Relaxed structures: P63/mmc Nd(0001) on P21/c Ag2SiS3(10-1)

13 cells of Nd(0001) on 2 of Ag2SiS3(10-1), with [2-750] along [010]; the film is strained by +0.1% and −0.6% in the plane and +0.2% along its normal. The learned potential PET-MAD placed the film on the substrate, for up to three pairs of terminations. DFT then relaxed up to 6 Å on each side of the interface, with the rest of the substrate held and the rest of the film rigid, and the same atoms of each slab alone.

The interface (Ag48Nd52S72Si24), relaxed in r2SCAN+rVV10:
196
Lattice="-13.223 0 0 -6.6115 -11.5389 0 0 0 43.2" pbc="T T F"
S -15.637 -10.717 6.548
S -9.025 -10.717 6.548
S -8.346 -2.647 6.593
S -1.735 -2.647 6.593
Ag -10.561 -1.681 6.669
Ag -3.95 -1.681 6.669
S -12.396 -0.242 7.232
S -5.785 -0.242 7.232
Si -7.928 -0.73 7.338
Si -1.317 -0.73 7.338
Ag -16.486 -9.698 8.614
Ag -9.874 -9.698 8.614
Ag -9.425 -3.166 8.913
Ag -2.814 -3.166 8.913
Si -12.373 -0.517 9.375
Si -5.762 -0.517 9.375
S -7.881 -0.793 9.57
S -1.269 -0.793 9.57
Ag -12.318 -7.907 9.689
Ag -5.706 -7.907 9.689
S -14.838 -8.118 9.756
S -8.227 -8.118 9.756
S -14.355 -4.739 9.933
S -7.744 -4.739 9.933
S -11.374 -2.22 10.127
S -4.763 -2.22 10.127
S -18.278 -10.316 10.353
S -11.667 -10.316 10.353
S -10.977 -6.035 10.571
S -4.366 -6.035 10.571
Si -15.421 -6.325 10.691
Si -8.809 -6.325 10.691
Ag -15.993 -11.061 11.111
Ag -9.381 -11.061 11.111
Ag -13.037 -3.537 11.703
Ag -6.426 -3.537 11.703
Ag -13.624 -9.047 11.903
Ag -7.013 -9.047 11.903
Ag -10.649 -1.762 12.544
Ag -4.037 -1.762 12.544
Si -10.943 -6.264 12.76
Si -4.332 -6.264 12.76
S -15.399 -6.556 12.882
S -8.787 -6.556 12.882
S -8.241 -2.271 13.097
S -1.629 -2.271 13.097
S -15.235 -10.309 13.317
S -8.623 -10.309 13.317
S -11.929 -7.974 13.448
S -5.317 -7.974 13.448
S -11.547 -4.473 13.668
S -4.935 -4.473 13.668
S -12.093 -0.188 13.883
S -5.482 -0.188 13.883
Si -7.638 -0.48 14.005
Si -1.026 -0.48 14.005
Ag -13.954 -4.982 14.221
Ag -7.343 -4.982 14.221
Ag -16.752 -9.089 14.981
Ag -10.14 -9.089 14.981
Ag -9.694 -3.285 15.075
Ag -3.083 -3.285 15.075
Ag -12.492 -7.393 15.835
Ag -5.88 -7.393 15.835
Si -12.197 -0.356 16.051
Si -5.585 -0.356 16.051
S -7.742 -0.648 16.173
S -1.13 -0.648 16.173
S -14.899 -7.901 16.388
S -8.288 -7.901 16.388
S -14.517 -4.4 16.608
S -7.906 -4.4 16.608
S -11.212 -2.065 16.739
S -4.6 -2.065 16.739
S -18.205 -10.103 16.959
S -11.594 -10.103 16.959
S -11.047 -5.818 17.174
S -4.436 -5.818 17.174
Si -15.503 -6.11 17.296
Si -8.891 -6.11 17.296
Ag -15.797 -10.612 17.512
Ag -9.186 -10.612 17.512
Ag -13 -3.181 18.271
Ag -6.388 -3.181 18.271
Ag -13.446 -8.915 18.366
Ag -6.835 -8.915 18.366
Ag -10.649 -1.484 19.126
Ag -4.037 -1.484 19.126
Si -10.943 -5.986 19.341
Si -4.332 -5.986 19.341
S -15.399 -6.278 19.464
S -8.787 -6.278 19.464
S -8.241 -1.993 19.679
S -1.63 -1.993 19.679
S -15.235 -10.03 19.899
S -8.623 -10.03 19.899
S -11.929 -7.696 20.029
S -5.317 -7.696 20.029
S -11.547 -4.194 20.25
S -4.935 -4.194 20.25
S -18.705 -11.448 20.464
S -12.093 -11.448 20.464
Si -7.638 -0.201 20.587
Si -1.026 -0.201 20.587
Ag -13.954 -4.703 20.802
Ag -7.343 -4.703 20.802
Ag -9.993 -8.567 21.505
Ag -16.943 -9.07 21.55
Ag -10.075 -2.663 21.697
Ag -3 -3.159 21.809
Ag -6.512 -7.428 22.187
Ag -12.62 -7.064 22.364
Si -12.144 -11.393 22.59
S -15.036 -7.702 22.563
Si -18.866 -11.498 22.719
S -1.153 -0.361 22.748
S -7.691 -0.178 22.788
S -8.237 -3.933 22.914
S -8.669 -7.486 23.324
S -4.444 -1.431 23.407
S -11.519 -9.591 23.486
S -4.921 -5.845 23.53
S -18.465 -9.601 23.582
S -11.302 -5.323 23.55
S -11.065 -1.411 23.641
Si -16.024 -6.306 23.727
Ag -5.962 -3.442 23.703
S -15.036 -4.43 23.766
Si -9.085 -5.513 24.169
Ag -13.909 -9.254 24.541
Ag -16.253 -10.526 24.978
Ag -8.427 -9.198 25.31
S -16.471 -7.506 25.639
Si -11.85 -5.566 25.556
Ag -1.968 -2.379 25.57
Ag -3.39 -0.029 25.557
Ag -8.505 -3.455 25.674
Nd -6.758 -0.85 25.652
Si -4.957 -6.07 25.764
Ag -0.335 -0.167 25.809
S -13.552 -6.772 25.983
S -6.881 -6.887 26.123
S -5.065 -3.065 26.156
Nd -11.485 -9.141 26.536
S -12.15 -3.721 26.544
Nd -10.553 -1.189 26.651
Nd -5.401 -9.24 26.754
S -10.489 -6.583 26.857
Nd -15.877 -4.94 26.944
Nd -14.915 -9.075 27.55
Nd -6.308 -4.681 27.968
Nd -8.504 -10.651 28.15
Nd -4.075 -1.569 28.167
Nd -9.839 -4.176 28.311
Nd -13.63 -2.144 28.264
Nd -8.388 -7.501 28.423
Nd -12.796 -5.956 28.621
Nd -12.848 -11.092 30.246
Nd -4.106 -6.823 30.168
Nd -16.535 -10.429 30.344
Nd -8.442 -2.093 30.371
Nd -10.504 -8.606 30.653
Nd -15.005 -4.023 30.693
Nd -6.582 -9.44 30.761
Nd -11.928 -1.587 30.868
Nd -14.037 -7.921 31.062
Nd -7.568 -5.69 31.083
Nd -5.17 -3.226 31.113
Nd -2.535 -0.543 31.139
Nd -11.032 -4.981 31.27
Nd -18.651 -11.017 33.83
Nd -8.988 -10.13 33.83
Nd -12.548 -9.242 33.83
Nd -16.108 -8.354 33.83
Nd -6.446 -7.467 33.83
Nd -10.005 -6.579 33.83
Nd -13.566 -5.692 33.83
Nd -3.903 -4.804 33.83
Nd -7.463 -3.916 33.83
Nd -11.023 -3.029 33.83
Nd -1.36 -2.141 33.83
Nd -4.92 -1.254 33.83
Nd -8.48 -0.366 33.83
Nd -13.045 -11.298 36.659
Nd -16.605 -10.411 36.659
Nd -6.942 -9.523 36.659
Nd -10.502 -8.636 36.659
Nd -14.063 -7.748 36.659
Nd -4.4 -6.86 36.659
Nd -7.96 -5.973 36.659
Nd -11.52 -5.085 36.659
Nd -15.08 -4.197 36.659
Nd -5.417 -3.31 36.659
Nd -8.977 -2.422 36.659
Nd -12.537 -1.535 36.659
Nd -2.874 -0.647 36.659

The strained slab of P63/mmc Nd(0001) alone (Nd52), relaxed in r2SCAN+rVV10:
52
Lattice="-13.223 0 0 -6.6115 -11.5389 0 0 0 22.4" pbc="T T F"
Nd -8.044 -11.521 6.919
Nd -11.606 -10.621 6.912
Nd -15.188 -9.752 6.935
Nd -5.543 -8.889 6.931
Nd -9.076 -7.988 6.913
Nd -12.633 -7.111 6.941
Nd -16.189 -6.209 6.894
Nd -6.529 -5.302 6.928
Nd -10.099 -4.409 6.923
Nd -13.664 -3.552 6.905
Nd -3.987 -2.668 6.945
Nd -7.556 -1.798 6.922
Nd -11.097 -0.883 6.925
Nd -13.604 -11.22 9.706
Nd -17.187 -10.322 9.726
Nd -7.531 -9.435 9.749
Nd -11.09 -8.548 9.735
Nd -14.64 -7.659 9.734
Nd -4.967 -6.78 9.719
Nd -8.536 -5.877 9.696
Nd -12.105 -4.991 9.73
Nd -2.442 -4.121 9.72
Nd -6 -3.223 9.749
Nd -9.561 -2.338 9.747
Nd -13.105 -1.451 9.71
Nd -3.434 -0.557 9.713
Nd -19.341 -10.977 12.795
Nd -9.678 -10.089 12.795
Nd -13.238 -9.201 12.795
Nd -16.798 -8.314 12.795
Nd -7.135 -7.426 12.795
Nd -10.695 -6.539 12.795
Nd -14.256 -5.651 12.795
Nd -4.593 -4.763 12.795
Nd -8.152 -3.876 12.795
Nd -11.713 -2.988 12.795
Nd -2.05 -2.101 12.795
Nd -5.61 -1.213 12.795
Nd -9.17 -0.325 12.795
Nd -13.735 -11.258 15.624
Nd -17.295 -10.37 15.624
Nd -7.632 -9.483 15.624
Nd -11.192 -8.595 15.624
Nd -14.753 -7.707 15.624
Nd -5.09 -6.82 15.624
Nd -8.649 -5.932 15.624
Nd -12.21 -5.045 15.624
Nd -2.547 -4.157 15.624
Nd -6.107 -3.269 15.624
Nd -9.667 -2.382 15.624
Nd -13.227 -1.494 15.624
Nd -3.564 -0.607 15.624
